Relaxed structures from a DFT study of an O vacancy in amorphous In-Zn oxide (In:Zn = 1:3)

They can include metastable forms and reference structures, such as a clean host or a free molecule. Learned potentials proposed many of the starting structures, and made any amorphous part.

A periodic cell (In18O80Zn54, charge +2), relaxed in r2SCAN:
152
Lattice="12.2725 0 0 0 12.2725 0 0 0 12.2725" pbc="T T T"
Zn 1.807 0.424 0.111
Zn 5.314 0.746 0.107
O 0.263 9.086 0.095
Zn 2.287 9.259 0.241
In 8.962 1.758 0.338
O 6.918 1.979 0.253
O 12.148 12.174 0.32
Zn 3.218 3.196 0.381
Zn 5.441 5.074 0.598
O 4.734 6.865 0.552
O 9.319 10.325 0.565
In 10.704 5.219 0.669
Zn 8.83 8.351 0.824
O 0.38 4.413 1.133
O 7.359 5.256 1.178
O 1.961 7.377 1.241
O 10.29 7.184 1.264
O 2.167 1.862 1.361
O 3.861 9.553 1.525
Zn 5.339 10.764 1.552
Zn 5.86 2.548 1.848
O 4.475 3.845 1.77
Zn 11.92 8.45 1.83
O 5.077 0.561 2.071
O 9.015 0.68 2.083
Zn 0.593 2.791 2.267
Zn 1.107 5.878 2.276
Zn 0.143 11.815 2.331
Zn 7.087 6.713 2.353
In 3.791 7.456 2.416
O 7.104 10.787 2.365
Zn 9.376 10.874 2.433
O 10.09 4.643 2.634
Zn 8.183 4.21 2.749
O 8.323 8.238 2.739
O 11.383 10.185 2.792
Zn 7.167 0.432 2.914
Zn 3.289 1.012 2.854
O 11.915 1.289 3.002
O 7.215 2.623 3.185
O 12.096 7.071 3.248
O 2.069 11.735 3.17
O 2.76 5.776 3.251
Zn 3.255 10.24 3.261
O 5.686 7.46 3.443
In 9.892 6.853 3.464
Zn 10.078 1.003 3.707
In 6.775 9.301 3.778
In 3.763 4.181 3.89
O 8.043 5.777 3.998
O 2.791 8.49 3.994
O 0.615 3.57 4.231
Zn 10.953 3.958 4.238
O 3.978 2.136 4.315
O 9.437 11.451 4.364
Zn 1.079 7.866 4.509
O 4.877 10.085 4.508
O 6.698 0.386 4.818
Zn 0.115 1.753 5.028
O 5.512 4.583 4.971
O 10.379 2.268 5.149
In 6.215 2.517 5.051
Zn 6.339 6.344 5.095
O 10.247 8.203 5.147
In 11.04 10.258 5.072
Zn 1.646 11.391 5.097
Zn 5.062 11.844 5.293
Zn 3.86 8.538 5.547
O 0.746 9.574 5.525
O 12.156 12.097 5.483
O 10.443 5.254 5.607
O 7.574 9.533 5.698
Zn 1.126 4.694 5.77
Zn 8.511 4.933 5.78
Zn 8.053 11.503 5.773
O 2.99 4.226 5.958
O 3.262 12.171 5.973
O 0.972 6.652 6.055
Zn 11.375 6.953 6.13
O 7.803 3.215 6.288
O 5.122 7.346 6.393
In 3.278 2.178 6.503
O 7.744 6.478 6.679
O 1.213 1.853 6.847
Zn 4.243 5.47 6.772
O 5.308 1.838 6.897
In 8.938 8.294 6.87
Zn 6.088 9.007 6.868
In 9.45 2.048 7.018
Zn 0.197 0.144 7.384
O 8.302 0.265 7.394
O 3.237 9.113 7.381
Zn 1.228 9.258 7.353
O 10.185 10.045 7.373
O 5.726 10.902 7.425
Zn 10.655 4.952 7.631
O 0.301 4.601 7.735
In 3.585 11.16 7.78
Zn 6.612 3.182 7.879
O 10.398 6.957 7.926
Zn 1.154 6.35 8.05
Zn 6.294 0.505 8.106
O 5.596 4.765 8.085
O 1.466 11.116 8.115
O 10.974 1.062 8.177
O 9.526 3.662 8.404
O 3.033 6.08 8.381
O 7.402 8.502 8.451
In 6.892 6.362 8.624
In 0.888 2.822 8.706
O 3.044 3.054 8.758
O 0.604 8.112 8.803
Zn 11.195 9.171 8.794
In 9.664 11.809 8.915
In 3.641 7.961 9.128
O 6.982 1.906 9.248
Zn 6.505 10.234 9.184
O 4.354 12.261 9.337
In 4.152 4.749 9.697
Zn 3.321 1.503 9.88
Zn 10.309 6.595 9.903
O 5.217 6.753 9.891
O 11.493 11.007 9.859
O 4.961 9.396 10.025
O 8.169 10.773 9.992
Zn 1.191 11.35 10.005
Zn 10.024 3.083 10.114
O 8.383 6.242 10.138
Zn 8.443 8.576 10.19
O 1.399 1.049 10.269
O 12.016 3.143 10.451
O 10.35 8.549 10.468
Zn 6.186 2.574 10.773
O 9.877 1.167 10.852
Zn 0.461 7.769 10.868
O 2.466 7.99 10.871
Zn 4.227 10.959 10.854
Zn 11.826 1.199 11.062
O 5.903 4.442 11.068
O 11.763 6.019 11.104
Zn 0.76 4.497 11.385
O 2.72 4.677 11.392
Zn 5.629 7.93 11.415
O 4.281 2.042 11.466
Zn 7.815 5.03 11.52
O 2.432 11.043 11.541
O 7.375 8.599 11.843
In 11.083 10.427 11.801
O 9.416 3.812 11.927
Zn 7.631 10.651 11.912
O 5.82 11.255 11.972
Zn 2.905 6.504 12.05

A periodic cell (In18O80Zn54, charge +2), relaxed in HSE06:
152
Lattice="12.2725 0 0 0 12.2725 0 0 0 12.2725" pbc="T T T"
Zn 1.808 0.43 0.081
Zn 5.357 0.746 0.121
O 0.252 9.089 0.094
Zn 2.287 9.256 0.232
O 6.935 1.999 0.257
O 12.164 12.164 0.316
In 8.971 1.792 0.371
Zn 3.236 3.185 0.377
Zn 5.438 5.082 0.595
O 4.734 6.873 0.56
O 9.329 10.338 0.551
In 10.706 5.228 0.693
Zn 8.835 8.374 0.825
O 0.366 4.419 1.147
O 7.345 5.266 1.185
O 1.965 7.382 1.244
O 10.279 7.181 1.274
O 2.166 1.862 1.358
O 3.874 9.549 1.526
Zn 5.361 10.752 1.533
O 4.483 3.844 1.765
Zn 11.905 8.457 1.828
Zn 5.873 2.559 1.855
O 5.095 0.562 2.074
O 8.999 0.695 2.093
Zn 0.601 2.789 2.28
Zn 1.111 5.89 2.282
Zn 0.149 11.828 2.324
Zn 7.086 6.721 2.362
In 3.786 7.459 2.415
O 7.106 10.771 2.386
Zn 9.361 10.89 2.424
O 10.086 4.658 2.65
O 8.319 8.239 2.735
Zn 3.293 1.013 2.837
Zn 8.174 4.236 2.757
O 11.379 10.197 2.79
Zn 7.149 0.425 2.913
O 11.898 1.293 3.004
O 7.22 2.638 3.193
O 2.78 5.763 3.23
O 12.086 7.079 3.247
O 2.078 11.729 3.174
Zn 3.258 10.228 3.251
O 5.678 7.466 3.44
In 9.885 6.865 3.459
Zn 10.071 1.001 3.72
In 6.769 9.289 3.78
In 3.788 4.188 3.886
O 8.05 5.798 4.01
O 2.787 8.484 3.99
O 0.596 3.563 4.246
O 3.96 2.147 4.301
Zn 10.936 3.954 4.255
O 9.447 11.442 4.368
Zn 1.072 7.874 4.51
O 4.879 10.077 4.509
O 6.69 0.392 4.816
O 5.531 4.565 4.949
Zn 0.087 1.754 5.037
In 11.052 10.256 5.036
In 6.231 2.516 5.051
Zn 6.325 6.339 5.095
O 10.246 8.206 5.145
Zn 1.641 11.402 5.093
O 10.359 2.262 5.173
Zn 5.066 11.83 5.299
Zn 3.852 8.544 5.545
O 0.734 9.58 5.524
O 12.157 12.099 5.492
O 10.434 5.242 5.628
O 7.574 9.516 5.687
Zn 1.141 4.698 5.764
Zn 8.503 4.937 5.793
Zn 8.045 11.495 5.751
O 3.006 4.228 5.95
O 0.962 6.656 6.045
O 3.263 12.171 5.976
Zn 11.361 6.941 6.128
O 7.801 3.212 6.302
O 5.11 7.344 6.379
In 3.278 2.174 6.458
O 7.731 6.479 6.69
Zn 4.226 5.483 6.798
O 5.293 1.845 6.87
O 1.23 1.864 6.88
In 8.933 8.275 6.859
Zn 6.093 8.997 6.858
In 9.434 2.036 7.043
Zn 0.201 0.163 7.393
O 8.286 0.252 7.375
O 3.244 9.114 7.395
Zn 1.236 9.276 7.353
O 10.166 10.009 7.392
O 5.717 10.895 7.417
Zn 10.677 4.934 7.631
O 0.326 4.614 7.729
In 3.583 11.16 7.771
Zn 6.576 3.188 7.867
O 10.397 6.951 7.93
Zn 1.16 6.37 8.036
Zn 6.293 0.514 8.085
O 5.59 4.784 8.096
O 1.474 11.124 8.113
O 10.923 0.993 8.171
O 9.565 3.64 8.413
O 3.033 6.093 8.397
O 7.396 8.494 8.438
In 6.883 6.367 8.629
In 0.954 2.875 8.709
O 3.074 3.072 8.784
O 0.607 8.12 8.797
Zn 11.185 9.126 8.809
In 9.663 11.705 8.822
In 3.634 7.967 9.142
O 6.945 1.919 9.234
Zn 6.492 10.216 9.168
O 4.346 12.249 9.32
In 4.155 4.768 9.709
Zn 3.337 1.499 9.88
Zn 10.293 6.587 9.915
O 5.211 6.761 9.89
O 11.488 10.991 9.866
O 4.953 9.391 10.027
O 8.167 10.765 9.954
Zn 1.193 11.338 10.004
Zn 10.051 3.073 10.133
O 8.365 6.235 10.13
Zn 8.435 8.564 10.18
O 1.415 1.035 10.285
O 12.058 3.146 10.418
O 10.336 8.532 10.478
Zn 6.184 2.578 10.779
Zn 4.238 10.967 10.846
O 9.894 1.212 10.922
Zn 0.451 7.765 10.879
O 2.456 7.978 10.869
Zn 11.829 1.184 11.025
O 5.894 4.447 11.066
O 11.754 6.015 11.119
Zn 0.754 4.498 11.407
O 2.723 4.679 11.399
Zn 5.627 7.936 11.419
O 4.292 2.015 11.475
Zn 7.811 5.03 11.527
O 2.444 11.031 11.536
O 7.38 8.6 11.836
In 11.093 10.443 11.805
Zn 7.649 10.649 11.868
O 9.427 3.841 11.95
O 5.835 11.255 11.965
Zn 2.912 6.508 12.057

A periodic cell (In18O80Zn54, charge +2), relaxed in r2SCAN:
152
Lattice="12.2725 0 0 0 12.2725 0 0 0 12.2725" pbc="T T T"
O 6.891 1.846 0.042
Zn 1.781 0.287 0.219
Zn 3.135 3.164 0.316
O 10.052 6.614 0.264
In 8.971 1.627 0.358
Zn 2.208 9.289 0.351
O 9.302 10.202 0.6
O 12.147 11.954 0.581
O 4.594 6.771 0.723
Zn 8.933 8.199 0.746
O 10.976 2.463 0.808
In 10.495 4.537 0.786
Zn 5.423 4.994 0.822
O 0.233 5.17 0.866
Zn 11.961 7.189 0.931
O 7.296 5.359 1.326
O 2.109 1.83 1.358
Zn 5.283 11.021 1.407
O 1.895 7.643 1.481
Zn 5.739 2.268 1.558
O 3.917 9.639 1.617
Zn 0.234 2.006 1.813
O 4.386 3.692 1.773
O 8.881 0.578 2.118
O 5.055 0.529 2.167
O 7.029 10.729 2.377
Zn 9.067 10.831 2.416
Zn 7.078 6.803 2.496
In 3.782 7.603 2.509
Zn 0.247 11.487 2.49
O 9.848 4.654 2.744
O 8.507 8.184 2.665
Zn 0.852 5.358 2.766
Zn 7.018 0.419 2.948
Zn 3.318 1.036 2.857
Zn 7.905 4.227 2.909
O 7.04 2.56 3.044
O 11.833 6.899 2.96
Zn 0.799 8.44 3.157
O 11.851 9.894 3.248
O 11.944 0.925 3.271
O 2.143 11.767 3.279
O 2.695 5.811 3.384
Zn 3.358 10.305 3.379
O 5.655 7.56 3.522
Zn 10.005 0.936 3.655
In 9.823 6.775 3.655
In 3.757 4.111 3.878
In 6.789 9.333 3.854
O 0.434 3.911 4.111
O 7.904 5.846 4.101
O 2.548 8.571 4.104
Zn 10.728 4.011 4.329
O 9.517 11.387 4.316
O 3.911 2.091 4.369
O 4.895 10.108 4.586
Zn 0.154 2.025 4.773
O 5.57 4.474 4.752
O 6.83 0.389 4.898
In 6.197 2.467 5.01
O 10.391 2.231 5.079
Zn 2.491 6.834 5.12
Zn 6.031 6.296 5.19
O 10.219 8.167 5.222
In 10.937 10.136 5.172
Zn 1.873 11.873 5.193
O 10.285 5.378 5.627
Zn 5.291 11.751 5.577
O 7.63 9.632 5.67
Zn 4.164 8.801 5.761
O 2.875 4.15 5.934
Zn 0.975 4.573 5.928
Zn 8.34 5.028 5.866
Zn 8.172 11.493 5.87
O 4.29 6.888 5.98
O 0.466 10.76 6.033
O 1.219 1.325 6.117
O 0.977 6.575 6.223
Zn 11.437 7.033 6.191
O 3.504 12.141 6.217
O 7.77 3.243 6.303
In 3.24 2.059 6.503
O 7.401 6.511 6.705
O 5.336 1.988 6.926
In 8.718 8.314 6.863
In 9.517 2.166 6.968
Zn 3.899 5.307 7.112
O 10.09 10.118 7.327
Zn 0.302 0.011 7.352
O 8.509 0.389 7.446
O 3.228 9.19 7.377
Zn 1.323 9.621 7.374
O 5.887 11.3 7.477
O 0.052 4.466 7.644
Zn 10.462 5.195 7.777
Zn 6.518 3.287 7.879
O 10.319 7.137 7.872
Zn 6.548 0.718 8.04
O 11.227 1.198 8.057
In 3.828 11.191 8.109
O 5.444 4.798 8.29
O 2.458 2.633 8.413
O 9.49 3.695 8.384
Zn 0.947 6.234 8.351
O 1.718 11.365 8.368
O 7.428 8.466 8.544
O 0.634 8.341 8.598
In 0.417 2.682 8.674
O 2.88 5.981 8.697
In 6.812 6.429 8.739
Zn 11.058 9.066 8.665
Zn 6.55 10.148 8.88
In 3.562 7.997 9.129
In 9.715 11.887 9.056
O 6.873 2.048 9.41
O 4.726 9.731 9.577
O 4.286 0.211 9.734
Zn 3.024 1.647 9.946
O 11.486 11.034 9.89
O 5.156 6.922 9.971
O 8.12 10.804 9.964
Zn 9.875 3.096 10.116
In 4.226 4.761 10.082
O 8.434 6.296 10.098
Zn 1.109 11.469 10.146
O 12.214 6.21 10.181
Zn 8.415 8.641 10.187
Zn 10.342 6.681 10.363
O 10.302 8.665 10.448
O 11.836 3.312 10.479
Zn 0.648 8.033 10.539
O 1.238 1.115 10.686
O 9.85 1.119 10.756
Zn 5.679 1.012 10.919
Zn 7.006 3.221 10.911
O 4.255 2.69 11.045
O 2.569 8.055 10.986
Zn 4.214 10.887 11.016
Zn 0.677 4.732 11.215
O 6.065 4.816 11.241
Zn 11.722 1.454 11.421
O 2.612 4.798 11.54
O 2.392 10.96 11.639
O 8.946 3.743 11.743
Zn 5.669 7.663 11.656
Zn 7.947 5.586 11.785
In 11.076 10.338 11.82
O 7.324 8.533 11.879
Zn 7.572 10.594 11.869
O 5.858 11.449 11.873
Zn 2.713 6.574 12.257
O 0.155 8.842 12.262

A periodic cell (In18O80Zn54, charge +2), relaxed in HSE06:
152
Lattice="12.2725 0 0 0 12.2725 0 0 0 12.2725" pbc="T T T"
O 6.895 1.846 0.045
Zn 1.786 0.27 0.21
Zn 3.139 3.163 0.314
O 10.04 6.599 0.272
Zn 2.208 9.28 0.344
In 8.968 1.627 0.353
O 9.312 10.211 0.593
O 12.167 11.941 0.621
O 4.596 6.785 0.729
Zn 8.933 8.213 0.747
O 10.966 2.452 0.778
In 10.493 4.522 0.802
Zn 5.417 5.007 0.827
O 0.217 5.156 0.865
Zn 11.954 7.173 0.935
O 7.282 5.371 1.334
O 2.111 1.817 1.35
Zn 5.301 11.024 1.41
O 1.9 7.644 1.486
Zn 5.748 2.26 1.574
O 3.93 9.636 1.622
Zn 0.21 1.909 1.758
O 4.393 3.687 1.768
O 8.876 0.586 2.112
O 5.062 0.524 2.182
O 7.03 10.72 2.404
Zn 9.053 10.838 2.411
Zn 7.086 6.814 2.508
In 3.784 7.609 2.504
Zn 0.267 11.466 2.527
O 9.84 4.648 2.744
O 8.516 8.178 2.661
Zn 0.847 5.346 2.769
Zn 3.317 1.041 2.852
Zn 7.89 4.24 2.907
Zn 7.018 0.417 2.967
O 11.825 6.887 2.961
O 7.043 2.56 3.061
Zn 0.804 8.419 3.164
O 11.938 0.915 3.274
O 11.87 9.877 3.281
O 2.161 11.761 3.293
O 2.704 5.794 3.37
Zn 3.369 10.295 3.378
O 5.652 7.572 3.521
In 9.818 6.777 3.65
Zn 10.006 0.922 3.66
In 3.775 4.113 3.877
In 6.771 9.335 3.87
O 0.42 3.927 4.136
O 7.914 5.855 4.104
O 2.565 8.556 4.1
Zn 10.718 4.012 4.333
O 9.529 11.376 4.32
O 3.903 2.104 4.364
O 4.894 10.108 4.604
O 5.586 4.471 4.732
Zn 0.147 2.037 4.75
O 6.833 0.394 4.917
In 6.205 2.471 5.016
O 10.379 2.23 5.083
Zn 2.504 6.816 5.105
Zn 6.025 6.296 5.19
O 10.214 8.163 5.209
In 10.939 10.125 5.179
Zn 1.873 11.871 5.202
O 10.272 5.373 5.63
Zn 5.289 11.752 5.59
O 7.633 9.624 5.665
Zn 4.146 8.798 5.77
O 2.894 4.157 5.935
Zn 0.996 4.591 5.929
Zn 8.329 5.027 5.868
Zn 8.185 11.488 5.868
O 4.29 6.886 5.98
O 0.458 10.759 6.04
O 1.223 1.327 6.081
O 0.981 6.592 6.206
Zn 11.43 7.014 6.166
O 3.503 12.147 6.233
O 7.766 3.24 6.316
In 3.234 2.059 6.484
O 7.394 6.508 6.711
In 8.714 8.304 6.845
O 5.328 1.998 6.911
In 9.517 2.166 6.967
Zn 3.899 5.318 7.129
Zn 0.319 0.029 7.339
O 10.089 10.102 7.319
O 3.232 9.194 7.396
Zn 1.329 9.634 7.388
O 8.534 0.388 7.455
O 5.881 11.311 7.489
O 0.064 4.496 7.642
Zn 10.467 5.197 7.773
O 10.312 7.139 7.843
Zn 6.491 3.29 7.88
Zn 6.564 0.729 8.021
O 11.243 1.215 8.047
In 3.828 11.198 8.116
O 5.447 4.813 8.311
Zn 0.952 6.258 8.35
O 2.419 2.594 8.379
O 9.514 3.685 8.375
O 1.721 11.373 8.37
O 7.44 8.463 8.53
In 0.398 2.71 8.642
O 0.623 8.35 8.597
Zn 11.03 9.011 8.642
O 2.888 5.997 8.711
In 6.819 6.439 8.743
Zn 6.548 10.135 8.864
In 3.57 8.005 9.141
In 9.714 11.88 9.068
O 6.851 2.052 9.411
O 4.725 9.734 9.573
O 4.268 0.213 9.737
Zn 3.014 1.661 9.93
O 8.12 10.8 9.948
O 11.469 11.085 9.941
O 5.167 6.935 9.965
Zn 9.873 3.102 10.118
In 4.235 4.783 10.096
O 8.43 6.296 10.095
Zn 1.108 11.485 10.142
O 12.208 6.215 10.188
Zn 8.422 8.639 10.175
Zn 10.339 6.691 10.422
O 10.309 8.673 10.445
O 11.845 3.313 10.453
Zn 0.644 8.036 10.537
O 1.246 1.114 10.713
O 9.826 1.126 10.751
Zn 5.677 1.008 10.906
Zn 6.982 3.219 10.923
O 4.245 2.711 11.022
O 2.566 8.05 10.98
Zn 4.214 10.893 11.009
Zn 0.675 4.737 11.213
O 6.062 4.827 11.246
Zn 11.71 1.457 11.366
O 2.616 4.806 11.539
O 2.392 10.943 11.633
O 8.95 3.748 11.748
Zn 5.673 7.667 11.655
Zn 7.951 5.576 11.787
In 11.091 10.341 11.84
Zn 7.574 10.589 11.844
O 7.332 8.532 11.869
O 5.859 11.447 11.874
Zn 2.72 6.579 12.26
O 0.143 8.83 12.268

A periodic cell (In18O80Zn54, charge +2), relaxed in r2SCAN:
152
Lattice="12.2725 0 0 0 12.2725 0 0 0 12.2725" pbc="T T T"
O 6.9 1.873 0.054
Zn 1.774 0.297 0.233
Zn 3.134 3.18 0.325
Zn 2.2 9.289 0.344
In 8.974 1.658 0.394
O 9.99 6.625 0.381
O 9.294 10.207 0.603
O 12.14 11.951 0.571
O 4.583 6.773 0.721
O 10.992 2.484 0.835
In 10.497 4.561 0.798
Zn 5.433 5.001 0.81
O 0.231 5.197 0.849
Zn 8.91 8.216 0.776
Zn 11.891 7.202 0.918
O 7.293 5.37 1.334
O 2.108 1.843 1.367
Zn 5.279 11.029 1.418
O 1.899 7.657 1.488
Zn 5.739 2.276 1.565
O 3.915 9.647 1.62
O 4.391 3.706 1.775
Zn 0.25 2.072 1.869
O 8.882 0.578 2.131
O 5.055 0.539 2.176
O 7.022 10.737 2.387
Zn 9.058 10.828 2.426
Zn 7.074 6.811 2.505
In 3.782 7.609 2.51
Zn 0.243 11.496 2.486
O 8.489 8.211 2.702
O 9.841 4.637 2.755
Zn 0.856 5.375 2.752
Zn 3.319 1.039 2.866
Zn 7.896 4.232 2.913
Zn 7.016 0.422 2.964
O 11.833 6.899 2.961
O 7.04 2.56 3.053
Zn 0.801 8.442 3.132
O 11.848 9.894 3.236
O 11.946 0.927 3.275
O 2.141 11.773 3.284
O 2.691 5.812 3.388
Zn 3.353 10.307 3.383
O 5.648 7.564 3.531
In 9.822 6.771 3.64
Zn 10.008 0.919 3.667
In 3.765 4.117 3.878
In 6.79 9.337 3.867
O 0.44 3.885 4.075
O 7.906 5.854 4.101
O 2.542 8.574 4.112
Zn 10.733 3.986 4.317
O 9.514 11.373 4.326
O 3.915 2.094 4.377
O 4.891 10.112 4.592
Zn 0.151 2.006 4.793
O 5.578 4.478 4.755
O 6.838 0.387 4.916
In 6.195 2.466 5.019
O 10.395 2.214 5.091
Zn 2.48 6.837 5.122
Zn 6.023 6.304 5.197
O 10.223 8.135 5.233
In 10.938 10.111 5.163
Zn 1.877 11.873 5.201
O 10.286 5.346 5.618
Zn 5.296 11.748 5.59
O 7.62 9.621 5.691
Zn 4.161 8.8 5.763
O 2.883 4.146 5.932
Zn 0.983 4.548 5.902
Zn 8.325 5.032 5.859
Zn 8.177 11.475 5.894
O 4.279 6.888 5.982
O 0.465 10.758 6.027
O 1.217 1.321 6.14
O 0.972 6.548 6.233
Zn 11.435 7.021 6.218
O 3.506 12.143 6.227
O 7.77 3.245 6.304
In 3.244 2.059 6.512
O 7.394 6.515 6.709
O 5.339 1.993 6.938
In 8.728 8.307 6.879
In 9.501 2.146 6.967
Zn 3.9 5.306 7.116
O 10.086 10.09 7.282
O 3.228 9.191 7.382
Zn 1.328 9.614 7.363
Zn 0.283 12.266 7.353
O 8.494 0.38 7.471
O 5.882 11.298 7.492
O 0.066 4.408 7.617
Zn 10.477 5.087 7.675
Zn 6.528 3.29 7.891
O 10.291 7.039 7.888
Zn 6.526 0.721 8.059
O 11.213 1.181 8.073
In 3.821 11.192 8.121
O 5.444 4.799 8.294
Zn 0.952 6.21 8.337
O 2.469 2.63 8.423
O 9.468 3.661 8.394
O 1.706 11.358 8.376
O 0.593 8.359 8.584
O 7.444 8.469 8.565
In 0.428 2.648 8.686
O 2.881 5.983 8.697
In 6.809 6.432 8.747
Zn 11.095 9.246 8.699
Zn 6.551 10.142 8.889
In 3.553 8.002 9.138
In 9.681 11.971 9.127
O 6.875 2.053 9.429
O 4.721 9.736 9.591
O 4.291 0.22 9.739
O 11.465 11.044 9.886
Zn 3.034 1.655 9.962
Zn 10.338 6.696 9.983
O 5.149 6.932 9.97
O 8.12 10.813 9.983
Zn 9.891 3.123 10.134
In 4.234 4.77 10.09
O 12.209 6.196 10.133
O 8.433 6.3 10.095
Zn 8.425 8.642 10.219
Zn 1.107 11.479 10.156
O 10.321 8.652 10.419
O 11.845 3.308 10.481
Zn 0.613 8.016 10.53
O 1.236 1.121 10.686
O 9.856 1.142 10.796
Zn 5.685 1.035 10.931
Zn 7.028 3.25 10.921
O 2.537 8.053 10.98
Zn 4.215 10.902 11.026
O 4.261 2.699 11.061
Zn 0.669 4.746 11.203
O 6.084 4.844 11.235
Zn 11.734 1.474 11.467
O 2.607 4.803 11.537
O 2.388 10.97 11.649
Zn 5.667 7.659 11.659
O 8.957 3.758 11.755
Zn 8.015 5.635 11.816
In 11.07 10.332 11.829
O 7.312 8.545 11.89
Zn 7.559 10.607 11.883
O 5.854 11.473 11.885
Zn 2.696 6.578 12.262
O 0.146 8.837 12.262

A periodic cell (In18O80Zn54, charge +2), relaxed in HSE06:
152
Lattice="12.2725 0 0 0 12.2725 0 0 0 12.2725" pbc="T T T"
O 6.905 1.877 0.059
Zn 1.772 0.279 0.224
Zn 3.141 3.18 0.322
Zn 2.201 9.28 0.334
In 8.971 1.666 0.398
O 9.966 6.609 0.397
O 9.305 10.214 0.596
O 12.15 11.932 0.594
O 4.586 6.785 0.728
O 10.985 2.481 0.814
In 10.491 4.554 0.816
Zn 5.43 5.012 0.815
O 0.214 5.187 0.845
Zn 8.908 8.228 0.781
Zn 11.868 7.186 0.912
O 7.282 5.379 1.341
O 2.11 1.831 1.357
Zn 5.296 11.032 1.423
O 1.908 7.66 1.492
Zn 5.747 2.268 1.585
O 3.928 9.646 1.625
Zn 0.236 2.005 1.828
O 4.399 3.701 1.772
O 8.878 0.587 2.129
O 5.062 0.534 2.193
O 7.024 10.73 2.414
Zn 9.046 10.836 2.42
Zn 7.079 6.818 2.518
In 3.784 7.617 2.507
Zn 0.257 11.48 2.513
O 8.491 8.208 2.704
O 9.833 4.628 2.758
Zn 0.849 5.369 2.753
Zn 3.319 1.043 2.863
Zn 7.879 4.243 2.913
Zn 7.017 0.419 2.988
O 11.82 6.89 2.953
O 7.043 2.558 3.073
Zn 0.804 8.423 3.129
O 11.942 0.921 3.273
O 11.866 9.88 3.26
O 2.156 11.767 3.295
O 2.698 5.796 3.378
Zn 3.362 10.296 3.383
O 5.644 7.574 3.531
In 9.817 6.771 3.636
Zn 10.011 0.904 3.674
In 3.781 4.12 3.88
In 6.779 9.335 3.881
O 0.427 3.899 4.097
O 7.915 5.86 4.105
O 2.554 8.56 4.107
Zn 10.723 3.984 4.323
O 9.527 11.361 4.328
O 3.907 2.107 4.372
O 4.892 10.11 4.606
O 5.592 4.475 4.738
Zn 0.144 2.018 4.775
O 6.844 0.392 4.94
In 6.202 2.469 5.027
O 10.386 2.21 5.098
Zn 2.489 6.824 5.11
Zn 6.017 6.304 5.197
O 10.222 8.123 5.221
In 10.941 10.094 5.164
Zn 1.877 11.869 5.208
O 10.274 5.338 5.62
Zn 5.297 11.744 5.602
O 7.623 9.608 5.687
Zn 4.15 8.797 5.77
O 2.901 4.149 5.936
Zn 1.004 4.563 5.902
Zn 8.314 5.035 5.862
Zn 8.193 11.462 5.897
O 4.277 6.885 5.982
O 0.458 10.752 6.03
O 1.219 1.318 6.108
O 0.975 6.562 6.224
Zn 11.426 7.006 6.21
O 3.506 12.147 6.24
O 7.766 3.242 6.318
In 3.238 2.057 6.495
O 7.387 6.516 6.715
O 5.33 2.004 6.926
In 8.732 8.297 6.868
In 9.497 2.14 6.964
Zn 3.9 5.316 7.132
Zn 0.296 0.003 7.339
O 10.085 10.059 7.25
O 3.236 9.193 7.399
Zn 1.337 9.621 7.37
O 8.516 0.378 7.485
O 5.876 11.308 7.504
O 0.081 4.423 7.612
Zn 10.487 5.069 7.658
Zn 6.505 3.294 7.894
O 10.282 7.02 7.875
Zn 6.534 0.733 8.042
O 11.225 1.187 8.069
In 3.821 11.198 8.126
O 5.448 4.814 8.314
Zn 0.958 6.23 8.335
O 2.432 2.586 8.392
O 9.494 3.641 8.387
O 1.708 11.361 8.376
O 0.572 8.377 8.583
O 7.457 8.468 8.555
In 0.41 2.664 8.658
O 2.889 6 8.71
In 6.816 6.443 8.749
Zn 11.081 9.271 8.702
Zn 6.551 10.133 8.874
In 3.562 8.01 9.149
In 9.671 12 9.16
O 6.86 2.059 9.432
O 4.719 9.741 9.586
O 4.279 0.222 9.738
Zn 3.025 1.665 9.947
Zn 10.337 6.716 9.949
O 11.442 11.064 9.909
O 5.16 6.946 9.963
O 8.121 10.819 9.972
Zn 9.896 3.137 10.141
In 4.245 4.793 10.105
O 12.207 6.198 10.128
O 8.428 6.297 10.088
Zn 1.102 11.489 10.149
Zn 8.427 8.643 10.213
O 10.322 8.658 10.416
O 11.857 3.307 10.458
Zn 0.609 8.016 10.523
O 1.239 1.115 10.707
O 9.841 1.152 10.804
Zn 5.682 1.037 10.922
Zn 7.011 3.254 10.935
O 4.253 2.717 11.039
O 2.534 8.046 10.972
Zn 4.215 10.911 11.018
Zn 0.667 4.754 11.199
O 6.08 4.858 11.24
Zn 11.729 1.484 11.435
O 2.611 4.811 11.535
O 2.387 10.955 11.639
Zn 5.67 7.658 11.659
O 8.963 3.762 11.763
Zn 8.035 5.637 11.824
In 11.082 10.328 11.842
O 7.318 8.544 11.884
Zn 7.559 10.602 11.862
O 5.852 11.474 11.888
Zn 2.705 6.584 12.266
O 0.134 8.822 12.262
